Relaxed structures from a DFT study of S substituting for Si at the coincidence interface of Si-terminated NiSi2(111) with Ti-terminated TiN(111)

They can include metastable forms and reference structures, such as a clean host or a free molecule. Learned potentials proposed many of the starting structures, and made any amorphous part.

A periodic cell (N36Ni35SSi69Ti48), relaxed in r2SCAN with the first 45 atoms held:
189
Lattice="9.52 3.2978 0 -7.616 6.5957 0 0 0 25.4853" pbc="T T T"
N 3.16 1.16 19.832
N 0.298 1.735 19.925
N 5.089 3.35 19.925
N -3.524 4.99 19.925
N -2.553 2.259 19.969
N 7.909 2.808 19.999
N 2.236 3.923 19.963
N -0.642 4.45 19.999
N -6.387 5.575 19.963
N 4.115 6.116 19.999
N 1.256 6.656 20.042
N -1.602 7.174 19.963
Ti 4.713 1.685 20.968
Ti 1.928 2.243 20.968
Ti -4.779 6.147 20.968
Ti -0.06 0.109 21.111
Ti 3.859 4.474 21.111
Ti -1.936 5.493 21.111
Ti -0.968 2.774 21.222
Ti -3.791 3.374 21.222
Ti 6.621 3.927 21.222
Ti 0.981 4.978 21.207
Ti 2.846 7.258 21.207
Ti -0.061 7.733 21.207
Si 1.123 2.339 23.24
Si 5.199 2.334 23.24
Si -4.46 5.403 23.24
Si 2.999 5.609 23.225
Si -0.523 5.67 23.225
Si 1.291 8.69 23.225
Si -2.553 2.259 23.274
Ni 3.16 1.16 23.7
Ni -0.689 1.115 23.899
Ni -2.493 4.446 23.899
Ni 5.044 4.515 23.899
Ni 1.221 4.475 24.158
Ni 3.162 7.718 24.158
Ni -0.617 7.777 24.158
Si -0.659 3.339 24.746
Si 3.171 3.349 24.654
Si 6.956 3.378 24.746
Si -6.358 6.672 24.654
Si -2.567 6.651 24.654
Si 5.086 6.657 24.746
Si 1.256 6.656 24.872
Si 3.155 1.178 0.65
Si -0.659 1.172 0.755
Si -2.549 4.479 0.758
Si 5.056 4.482 0.756
Si 1.252 4.484 0.908
Si -0.646 7.773 0.906
Si 3.15 7.776 0.905
Ni -0.678 3.355 1.599
Ni 3.192 3.354 1.555
Ni 6.955 3.412 1.598
Ni -6.365 6.724 1.554
Ni -2.596 6.665 1.559
Ni 5.091 6.67 1.595
Ni 1.255 6.681 1.705
Si -4.484 5.587 2.349
Si -2.56 2.284 2.407
Si 1.264 2.301 2.358
Si 5.068 2.271 2.365
Si -0.674 5.573 2.362
Si 3.177 5.565 2.369
Si 1.253 8.905 2.373
Si -0.667 3.391 3.928
Si 3.182 3.385 3.903
Si 6.96 3.414 3.931
Si -6.372 6.733 3.902
Si -2.584 6.692 3.905
Si 5.063 6.697 3.925
Si 1.252 6.701 3.98
Ni -2.571 2.305 4.745
Ni 1.264 2.343 4.693
Ni 5.084 2.286 4.707
Ni -4.507 5.602 4.675
Ni -0.667 5.599 4.677
Ni 3.165 5.587 4.691
Ni 1.251 8.914 4.699
Si -2.583 4.533 5.441
Si -0.633 1.219 5.46
Si 3.155 1.21 5.478
Si 1.248 4.528 5.503
Si 5.043 4.488 5.499
Si -0.64 7.79 5.51
Si 3.139 7.792 5.5
Si -0.656 5.641 7.025
Si 3.135 5.612 7.044
Si -4.497 5.65 7.033
Si 1.262 8.917 7.05
Si -2.573 2.33 7.053
Si 1.281 2.337 7.05
Si 5.055 2.315 7.063
Ni -0.627 1.219 7.747
Ni -2.566 4.577 7.71
Ni 3.161 1.234 7.761
Ni 5.013 4.533 7.815
Ni 1.249 4.56 7.836
Ni -0.636 7.789 7.849
Ni 3.126 7.814 7.823
Si -0.669 3.422 8.479
Si 6.954 3.434 8.486
Si 5.064 6.771 8.545
Si 3.119 3.35 8.742
Si 1.269 6.736 8.712
Si -6.287 6.759 8.709
Si -2.641 6.799 8.772
Si -2.527 4.581 9.973
Si -0.676 1.233 10.059
Si 4.991 4.557 10.126
Si 1.227 4.548 10.184
Si -0.643 7.813 10.2
Si 3.15 7.873 10.215
Ni 6.94 3.45 10.711
Ni -0.763 3.458 10.722
Ni 5.142 6.745 10.795
Ni -6.493 6.75 10.997
Ni 3.051 3.516 11.111
Ni 1.264 6.726 11.08
Ni -2.454 6.804 11.165
Si -2.52 2.235 11.649
Si 3.085 1.216 11.68
Si 0.909 2.369 11.666
Si 5.133 2.644 11.704
Si -0.593 5.559 11.669
Si 3.26 5.716 11.69
Si 1.149 8.963 11.664
S -3.704 5.099 12.122
Ti -0.919 2.834 13.721
Ti -3.842 3.345 13.746
Ti 6.669 3.855 13.7
Ti 0.971 5.028 13.729
Ti -0.009 7.687 13.71
Ti 0.008 0.077 13.83
Ti 3.802 4.426 13.819
Ti -1.946 5.551 13.826
Ti -4.806 6.119 13.849
Ti 2.78 7.204 13.759
Ti 4.734 1.66 13.887
Ti 1.935 2.264 13.876
N -1.285 1.172 14.909
N 6.355 2.233 14.943
N -2.242 3.886 14.925
N 5.398 4.975 14.918
N 1.562 0.628 15.005
N 3.509 2.8 15.011
N 0.629 3.384 14.966
N -5.116 4.436 14.955
N 2.535 5.567 14.964
N -0.306 6.088 14.97
N -3.214 6.614 15.014
N 1.545 8.304 14.959
Ti -2.546 2.246 16.15
Ti 3.153 1.156 16.209
Ti 0.282 1.717 16.186
Ti 7.908 2.802 16.162
Ti 5.083 3.359 16.186
Ti 2.216 3.916 16.196
Ti -0.646 4.444 16.17
Ti -3.512 4.982 16.196
Ti -6.373 5.545 16.193
Ti 4.116 6.105 16.172
Ti 1.261 6.651 16.197
Ti -1.59 7.191 16.189
N 4.768 1.707 17.448
N 1.877 2.272 17.448
N -0.038 0.052 17.452
N -0.977 2.808 17.458
N -3.817 3.343 17.459
N 6.659 3.91 17.458
N 3.805 4.476 17.456
N 0.942 5.014 17.465
N -1.903 5.533 17.455
N -4.781 6.081 17.451
N 2.833 7.2 17.465
N -0.009 7.745 17.462
Ti 1.557 0.603 18.683
Ti -1.285 1.156 18.74
Ti 6.364 2.258 18.733
Ti 3.483 2.824 18.687
Ti 0.607 3.381 18.732
Ti -2.231 3.904 18.744
Ti -5.107 4.429 18.735
Ti 5.38 5.009 18.74
Ti -3.174 6.642 18.686
Ti 2.52 5.565 18.768
Ti -0.321 6.105 18.767
Ti 1.566 8.295 18.767

A periodic cell (N36Ni35SSi69Ti48), relaxed in r2SCAN with the first 45 atoms held:
189
Lattice="9.52 3.2978 0 -7.616 6.5957 0 0 0 25.4853" pbc="T T T"
N 3.16 1.16 19.832
N 0.298 1.735 19.925
N 5.089 3.35 19.925
N -3.524 4.99 19.925
N -2.553 2.259 19.969
N 7.909 2.808 19.999
N 2.236 3.923 19.963
N -0.642 4.45 19.999
N -6.387 5.575 19.963
N 4.115 6.116 19.999
N 1.256 6.656 20.042
N -1.602 7.174 19.963
Ti 4.713 1.685 20.968
Ti 1.928 2.243 20.968
Ti -4.779 6.147 20.968
Ti -0.06 0.109 21.111
Ti 3.859 4.474 21.111
Ti -1.936 5.493 21.111
Ti -0.968 2.774 21.222
Ti -3.791 3.374 21.222
Ti 6.621 3.927 21.222
Ti 0.981 4.978 21.207
Ti 2.846 7.258 21.207
Ti -0.061 7.733 21.207
Si 1.123 2.339 23.24
Si 5.199 2.334 23.24
Si -4.46 5.403 23.24
Si 2.999 5.609 23.225
Si -0.523 5.67 23.225
Si 1.291 8.69 23.225
Si -2.553 2.259 23.274
Ni 3.16 1.16 23.7
Ni -0.689 1.115 23.899
Ni -2.493 4.446 23.899
Ni 5.044 4.515 23.899
Ni 1.221 4.475 24.158
Ni 3.162 7.718 24.158
Ni -0.617 7.777 24.158
Si -0.659 3.339 24.746
Si 3.171 3.349 24.654
Si 6.956 3.378 24.746
Si -6.358 6.672 24.654
Si -2.567 6.651 24.654
Si 5.086 6.657 24.746
Si 1.256 6.656 24.872
Si 3.159 1.16 0.647
Si -0.653 1.156 0.754
Si -2.547 4.456 0.753
Si 5.062 4.464 0.753
Si 1.256 4.464 0.905
Si -0.644 7.752 0.905
Si 3.153 7.754 0.905
Ni 3.198 3.333 1.549
Ni -0.675 3.338 1.599
Ni 6.962 3.392 1.599
Ni -2.593 6.635 1.55
Ni 5.094 6.645 1.598
Ni -6.358 6.702 1.55
Ni 1.256 6.657 1.701
Si 5.073 2.238 2.347
Si 1.269 2.278 2.347
Si -4.479 5.559 2.348
Si -2.552 2.259 2.408
Si -0.67 5.549 2.367
Si 3.178 5.54 2.367
Si 1.261 8.878 2.368
Si 3.192 3.343 3.892
Si -0.657 3.353 3.927
Si 6.969 3.367 3.928
Si -2.58 6.635 3.893
Si 5.072 6.649 3.927
Si -6.364 6.69 3.893
Si 1.256 6.655 3.974
Ni 5.091 2.22 4.675
Ni 1.275 2.301 4.675
Ni 3.164 5.544 4.692
Ni -4.503 5.551 4.675
Ni -0.66 5.558 4.691
Ni 1.264 8.863 4.691
Ni -2.553 2.259 4.753
Si -0.611 1.165 5.45
Si 3.16 1.159 5.466
Si 5.051 4.421 5.451
Si -2.576 4.486 5.452
Si 1.251 4.476 5.506
Si -0.629 7.749 5.506
Si 3.146 7.74 5.507
Si 5.06 2.225 7.026
Si 1.285 2.273 7.025
Si 3.135 5.535 7.04
Si -4.484 5.576 7.026
Si -0.655 5.589 7.039
Si 1.286 8.844 7.039
Si -2.554 2.259 7.053
Ni -0.586 1.134 7.73
Ni 5.01 4.414 7.731
Ni -2.562 4.526 7.731
Ni 3.159 1.16 7.755
Ni 1.241 4.482 7.851
Ni 3.146 7.729 7.851
Ni -0.62 7.756 7.85
Si -0.683 3.337 8.494
Si 6.967 3.398 8.494
Si 5.1 6.636 8.495
Si 3.103 3.26 8.719
Si -6.249 6.657 8.718
Si 1.255 6.656 8.694
Si -2.61 6.753 8.719
Si -0.53 1.084 10.027
Si 4.939 4.392 10.028
Si -2.547 4.599 10.028
Si 1.209 4.46 10.2
Si 3.179 7.714 10.2
Si -0.623 7.793 10.199
Ni -0.769 3.331 10.729
Ni 7.004 3.475 10.729
Ni 5.149 6.565 10.729
Ni 3.023 3.386 11.097
Ni -6.316 6.524 11.096
Ni 1.255 6.656 11.065
Ni -2.461 6.761 11.096
Si 0.93 2.22 11.671
Si 5.193 2.558 11.67
Si -4.262 5.295 11.67
Si -0.641 5.466 11.672
Si 3.234 5.611 11.674
Si 1.174 8.893 11.672
Si 3.159 1.16 11.784
S -2.555 2.26 11.958
Ti -0.948 2.849 13.714
Ti -3.865 3.356 13.714
Ti 6.673 3.874 13.715
Ti 0.965 5.043 13.731
Ti 2.798 7.214 13.733
Ti 0.002 7.716 13.731
Ti 0.014 0.076 13.828
Ti 3.791 4.427 13.829
Ti -1.944 5.576 13.827
Ti 4.735 1.669 13.896
Ti 1.933 2.273 13.895
Ti -4.806 6.138 13.895
N -1.281 1.179 14.919
N -2.253 3.902 14.918
N 5.395 4.997 14.92
N 1.556 0.642 15.022
N 6.358 2.243 14.955
N 3.511 2.808 15.023
N 0.623 3.39 14.955
N -5.12 4.445 14.955
N 2.535 5.576 14.962
N -0.321 6.088 14.962
N -3.206 6.627 15.022
N 1.551 8.306 14.962
Ti -2.553 2.26 16.146
Ti 3.159 1.16 16.22
Ti 0.285 1.723 16.189
Ti 7.91 2.807 16.171
Ti 5.083 3.369 16.189
Ti 2.213 3.925 16.198
Ti -0.643 4.451 16.171
Ti -3.507 4.986 16.188
Ti -6.378 5.554 16.198
Ti 4.114 6.116 16.172
Ti 1.255 6.657 16.192
Ti -1.59 7.194 16.197
N -0.039 0.058 17.456
N 4.769 1.714 17.452
N 1.875 2.277 17.452
N -0.979 2.812 17.457
N -3.818 3.347 17.458
N 6.659 3.918 17.458
N 3.804 4.481 17.456
N 0.939 5.018 17.465
N -1.903 5.537 17.456
N -4.781 6.085 17.452
N 2.833 7.203 17.465
N -0.006 7.75 17.465
Ti 1.555 0.606 18.688
Ti -1.285 1.158 18.742
Ti 6.364 2.26 18.735
Ti 3.482 2.827 18.688
Ti 0.605 3.385 18.735
Ti -2.232 3.907 18.742
Ti -5.106 4.431 18.735
Ti 5.38 5.011 18.742
Ti -3.174 6.644 18.688
Ti 2.52 5.566 18.767
Ti -0.321 6.107 18.767
Ti 1.568 8.296 18.768

A periodic cell (N36Ni35SSi69Ti48), relaxed in r2SCAN with the first 45 atoms held:
189
Lattice="9.52 3.2978 0 -7.616 6.5957 0 0 0 25.4853" pbc="T T T"
N 3.16 1.16 19.832
N 0.298 1.735 19.925
N 5.089 3.35 19.925
N -3.524 4.99 19.925
N -2.553 2.259 19.969
N 7.909 2.808 19.999
N 2.236 3.923 19.963
N -0.642 4.45 19.999
N -6.387 5.575 19.963
N 4.115 6.116 19.999
N 1.256 6.656 20.042
N -1.602 7.174 19.963
Ti 4.713 1.685 20.968
Ti 1.928 2.243 20.968
Ti -4.779 6.147 20.968
Ti -0.06 0.109 21.111
Ti 3.859 4.474 21.111
Ti -1.936 5.493 21.111
Ti -0.968 2.774 21.222
Ti -3.791 3.374 21.222
Ti 6.621 3.927 21.222
Ti 0.981 4.978 21.207
Ti 2.846 7.258 21.207
Ti -0.061 7.733 21.207
Si 1.123 2.339 23.24
Si 5.199 2.334 23.24
Si -4.46 5.403 23.24
Si 2.999 5.609 23.225
Si -0.523 5.67 23.225
Si 1.291 8.69 23.225
Si -2.553 2.259 23.274
Ni 3.16 1.16 23.7
Ni -0.689 1.115 23.899
Ni -2.493 4.446 23.899
Ni 5.044 4.515 23.899
Ni 1.221 4.475 24.158
Ni 3.162 7.718 24.158
Ni -0.617 7.777 24.158
Si -0.659 3.339 24.746
Si 3.171 3.349 24.654
Si 6.956 3.378 24.746
Si -6.358 6.672 24.654
Si -2.567 6.651 24.654
Si 5.086 6.657 24.746
Si 1.256 6.656 24.872
Si 3.153 1.147 0.644
Si -0.659 1.14 0.753
Si -2.549 4.444 0.752
Si 5.054 4.45 0.751
Si 1.247 4.449 0.904
Si -0.651 7.736 0.904
Si 3.148 7.734 0.903
Ni 3.187 3.317 1.545
Ni -6.363 6.681 1.539
Ni -0.681 3.317 1.597
Ni 6.952 3.373 1.595
Ni -2.602 6.622 1.552
Ni 5.095 6.63 1.591
Ni 1.247 6.639 1.705
Si 5.061 2.223 2.346
Si 1.261 2.251 2.341
Si -4.488 5.539 2.345
Si -2.56 2.237 2.407
Si -0.682 5.527 2.361
Si 3.176 5.522 2.356
Si 1.254 8.864 2.359
Si -0.672 3.311 3.925
Si 3.172 3.309 3.888
Si 6.952 3.333 3.923
Si -2.598 6.607 3.895
Si 5.069 6.616 3.917
Si -6.375 6.651 3.88
Si 1.242 6.621 3.976
Ni 1.258 2.247 4.665
Ni 5.067 2.197 4.676
Ni -4.52 5.512 4.673
Ni -0.685 5.514 4.682
Ni 3.167 5.511 4.67
Ni 1.251 8.838 4.679
Ni 6.954 5.511 4.751
Si -2.599 4.439 5.448
Si -0.628 1.128 5.466
Si 3.143 1.116 5.468
Si 1.246 4.431 5.459
Si 5.039 4.389 5.471
Si -0.647 7.713 5.472
Si 3.124 7.703 5.498
Si 1.278 2.206 7.017
Si 5.04 2.175 7.027
Si -4.525 5.513 7.027
Si -0.687 5.522 7.022
Si 3.136 5.491 7.014
Si 1.259 8.813 7.024
Si 6.943 5.498 7.055
Ni -2.607 4.442 7.727
Ni -0.613 1.1 7.766
Ni 1.251 4.423 7.756
Ni 5.002 4.372 7.778
Ni -4.466 7.685 7.76
Ni -0.64 7.699 7.782
Ni 3.088 7.678 7.839
Si -0.677 3.323 8.47
Si 6.951 3.318 8.475
Si 5.028 6.597 8.502
Si 3.119 3.199 8.711
Si -6.287 6.608 8.725
Si 1.193 6.575 8.685
Si -2.598 6.65 8.698
Si -2.65 4.395 10.02
Si -0.614 1.077 10.072
Si 1.28 4.342 10.069
Si 4.973 4.363 10.103
Si -0.675 7.751 10.128
Si 3.057 7.665 10.194
Ni -0.747 3.3 10.701
Ni 6.988 3.403 10.7
Ni 4.976 6.53 10.746
Ni -2.49 6.65 11.027
Ni 3.071 3.297 11.106
Ni -6.389 6.47 11.095
Ni 1.13 6.567 11.057
Si 6.904 5.522 11.635
Si 0.908 2.128 11.673
Si 5.246 2.434 11.663
Si -4.259 5.225 11.693
Si 3.098 5.522 11.659
Si 1.116 8.816 11.678
Si -4.463 7.677 11.777
S -0.576 5.063 12.047
Ti -0.926 2.888 13.661
Ti -3.865 3.373 13.715
Ti 6.677 3.866 13.703
Ti 2.797 7.224 13.7
Ti 0.013 0.086 13.81
Ti 3.801 4.431 13.822
Ti 0.984 5.056 13.816
Ti -1.952 5.573 13.846
Ti -0.007 7.743 13.784
Ti 4.729 1.668 13.907
Ti 1.94 2.283 13.881
Ti -4.811 6.137 13.895
N -1.28 1.187 14.892
N -2.249 3.906 14.919
N 5.404 5.001 14.902
N 1.553 0.649 15.017
N 6.354 2.252 14.97
N 3.508 2.819 15.024
N 0.622 3.394 14.961
N -5.116 4.446 14.957
N 2.565 5.588 14.981
N -0.324 6.096 14.984
N -3.216 6.637 15.034
N 1.561 8.31 14.963
Ti -2.545 2.261 16.13
Ti 3.153 1.169 16.223
Ti 0.279 1.733 16.178
Ti 7.914 2.818 16.174
Ti 5.088 3.376 16.187
Ti 2.218 3.923 16.207
Ti -0.648 4.458 16.187
Ti -3.511 4.99 16.193
Ti -6.377 5.556 16.195
Ti 4.127 6.12 16.169
Ti 1.258 6.666 16.206
Ti -1.589 7.199 16.211
N -0.037 0.064 17.453
N 4.767 1.719 17.455
N 1.873 2.279 17.453
N -0.978 2.812 17.458
N -3.813 3.349 17.459
N 6.661 3.923 17.456
N 3.806 4.485 17.459
N 0.942 5.021 17.471
N -1.903 5.54 17.463
N -4.783 6.088 17.452
N 2.837 7.208 17.468
N -0.004 7.755 17.471
Ti 1.555 0.608 18.686
Ti -1.285 1.16 18.74
Ti 6.364 2.263 18.736
Ti 3.483 2.829 18.69
Ti 0.607 3.385 18.737
Ti -2.232 3.906 18.741
Ti -5.106 4.433 18.736
Ti 5.381 5.013 18.741
Ti -3.174 6.644 18.689
Ti 2.521 5.568 18.769
Ti -0.32 6.109 18.774
Ti 1.568 8.299 18.77

A periodic cell (N36Ni35SSi69Ti48), relaxed in r2SCAN with the first 45 atoms held:
189
Lattice="9.52 3.2978 0 -7.616 6.5957 0 0 0 25.4853" pbc="T T T"
N 3.16 1.16 19.832
N 0.298 1.735 19.925
N 5.089 3.35 19.925
N -3.524 4.99 19.925
N -2.553 2.259 19.969
N 7.909 2.808 19.999
N 2.236 3.923 19.963
N -0.642 4.45 19.999
N -6.387 5.575 19.963
N 4.115 6.116 19.999
N 1.256 6.656 20.042
N -1.602 7.174 19.963
Ti 4.713 1.685 20.968
Ti 1.928 2.243 20.968
Ti -4.779 6.147 20.968
Ti -0.06 0.109 21.111
Ti 3.859 4.474 21.111
Ti -1.936 5.493 21.111
Ti -0.968 2.774 21.222
Ti -3.791 3.374 21.222
Ti 6.621 3.927 21.222
Ti 0.981 4.978 21.207
Ti 2.846 7.258 21.207
Ti -0.061 7.733 21.207
Si 1.123 2.339 23.24
Si 5.199 2.334 23.24
Si -4.46 5.403 23.24
Si 2.999 5.609 23.225
Si -0.523 5.67 23.225
Si 1.291 8.69 23.225
Si -2.553 2.259 23.274
Ni 3.16 1.16 23.7
Ni -0.689 1.115 23.899
Ni -2.493 4.446 23.899
Ni 5.044 4.515 23.899
Ni 1.221 4.475 24.158
Ni 3.162 7.718 24.158
Ni -0.617 7.777 24.158
Si -0.659 3.339 24.746
Si 3.171 3.349 24.654
Si 6.956 3.378 24.746
Si -6.358 6.672 24.654
Si -2.567 6.651 24.654
Si 5.086 6.657 24.746
Si 1.256 6.656 24.872
Si 3.143 1.192 0.646
Si -0.673 1.188 0.755
Si -2.56 4.493 0.755
Si 5.043 4.499 0.754
Si 1.237 4.502 0.907
Si -0.662 7.79 0.903
Si 3.133 7.795 0.902
Ni -0.692 3.374 1.6
Ni 3.178 3.372 1.551
Ni 6.937 3.431 1.596
Ni -6.379 6.744 1.552
Ni -2.612 6.682 1.556
Ni 5.073 6.693 1.589
Ni 1.236 6.701 1.701
Si -4.501 5.61 2.346
Si -2.581 2.308 2.396
Si 1.25 2.324 2.353
Si 5.048 2.289 2.36
Si -0.693 5.595 2.361
Si 3.159 5.587 2.358
Si 1.235 8.927 2.364
Si -0.694 3.427 3.926
Si 3.156 3.422 3.895
Si 6.925 3.451 3.926
Si -2.615 6.725 3.899
Si 5.03 6.739 3.915
Si -6.401 6.774 3.896
Si 1.219 6.74 3.974
Ni -2.608 2.348 4.728
Ni 5.05 2.318 4.703
Ni 1.24 2.386 4.691
Ni -4.541 5.646 4.675
Ni -0.7 5.637 4.679
Ni 3.132 5.627 4.676
Ni 1.218 8.957 4.685
Si -0.668 1.266 5.432
Si -2.621 4.573 5.433
Si 3.12 1.253 5.483
Si 5.007 4.527 5.477
Si 1.218 4.574 5.498
Si -0.67 7.836 5.498
Si 3.101 7.833 5.486
Si -2.629 2.391 7.031
Si 1.242 2.403 7.045
Si -4.553 5.713 7.031
Si -0.702 5.705 7.022
Si 3.088 5.666 7.025
Si 1.219 8.985 7.03
Si 5.005 2.367 7.055
Ni -0.676 1.296 7.703
Ni -2.626 4.638 7.705
Ni 3.109 1.295 7.783
Ni 1.206 4.625 7.83
Ni 4.959 4.576 7.782
Ni -0.671 7.866 7.834
Ni 3.069 7.866 7.803
Si -0.716 3.49 8.456
Si 6.914 3.515 8.47
Si 5.002 6.812 8.51
Si -6.38 6.818 8.656
Si 1.211 6.807 8.719
Si -2.651 6.877 8.717
Si 3.067 3.417 8.759
Si -2.606 4.687 9.95
Si -0.727 1.372 10.024
Si 4.924 4.633 10.097
Si 1.175 4.649 10.178
Si -0.697 7.956 10.191
Si 3.069 7.953 10.199
Ni -0.814 3.582 10.691
Ni 6.909 3.615 10.687
Ni 5.031 6.829 10.758
Ni -6.61 6.839 10.934
Ni 2.998 3.644 11.113
Ni 1.177 6.828 11.097
Ni -2.508 6.947 11.114
Si 0.878 2.503 11.613
Si -2.596 2.398 11.653
Si 5.113 2.792 11.707
Si -0.713 5.648 11.681
Si 3.185 5.795 11.684
Si 1.039 9.085 11.687
S -4.63 7.179 11.894
Si -3.629 5.118 12.033
Ti -0.938 2.858 13.71
Ti 6.672 3.869 13.676
Ti 0.986 5.02 13.683
Ti 0.008 7.681 13.731
Ti 0.008 0.069 13.847
Ti 4.744 1.643 13.838
Ti 1.935 2.24 13.806
Ti -3.854 3.349 13.771
Ti 3.809 4.411 13.778
Ti 2.814 7.201 13.781
Ti -1.911 5.55 13.894
Ti -4.793 6.077 13.976
N -1.279 1.175 14.893
N 6.352 2.229 14.92
N 0.643 3.368 14.936
N 5.399 4.968 14.918
N 1.566 0.625 15.016
N 3.507 2.789 14.972
N -2.239 3.879 14.955
N 2.539 5.553 14.955
N -0.284 6.085 14.984
N -3.198 6.622 15.044
N 4.408 7.713 15.017
N 1.552 8.296 14.963
Ti 3.161 1.163 16.211
Ti 0.293 1.706 16.177
Ti -2.541 2.236 16.153
Ti 7.908 2.799 16.159
Ti 5.085 3.348 16.163
Ti 2.221 3.902 16.167
Ti -0.628 4.438 16.177
Ti -3.49 4.973 16.231
Ti -6.383 5.542 16.221
Ti 4.119 6.087 16.18
Ti 1.262 6.648 16.201
Ti -1.586 7.192 16.199
N 4.769 1.708 17.447
N 1.879 2.272 17.442
N -0.043 0.055 17.458
N -0.973 2.803 17.456
N -3.814 3.333 17.469
N 6.655 3.904 17.454
N 3.806 4.465 17.451
N 0.953 5.005 17.463
N -1.888 5.531 17.466
N -4.78 6.084 17.462
N 2.837 7.192 17.472
N -0.003 7.743 17.465
Ti 1.557 0.605 18.686
Ti -1.284 1.154 18.739
Ti 6.364 2.258 18.732
Ti 3.483 2.823 18.683
Ti 0.609 3.379 18.728
Ti -2.229 3.901 18.75
Ti -5.106 4.427 18.741
Ti 5.382 5.005 18.74
Ti -3.171 6.642 18.69
Ti 2.52 5.561 18.768
Ti -0.32 6.102 18.769
Ti 1.568 8.294 18.769
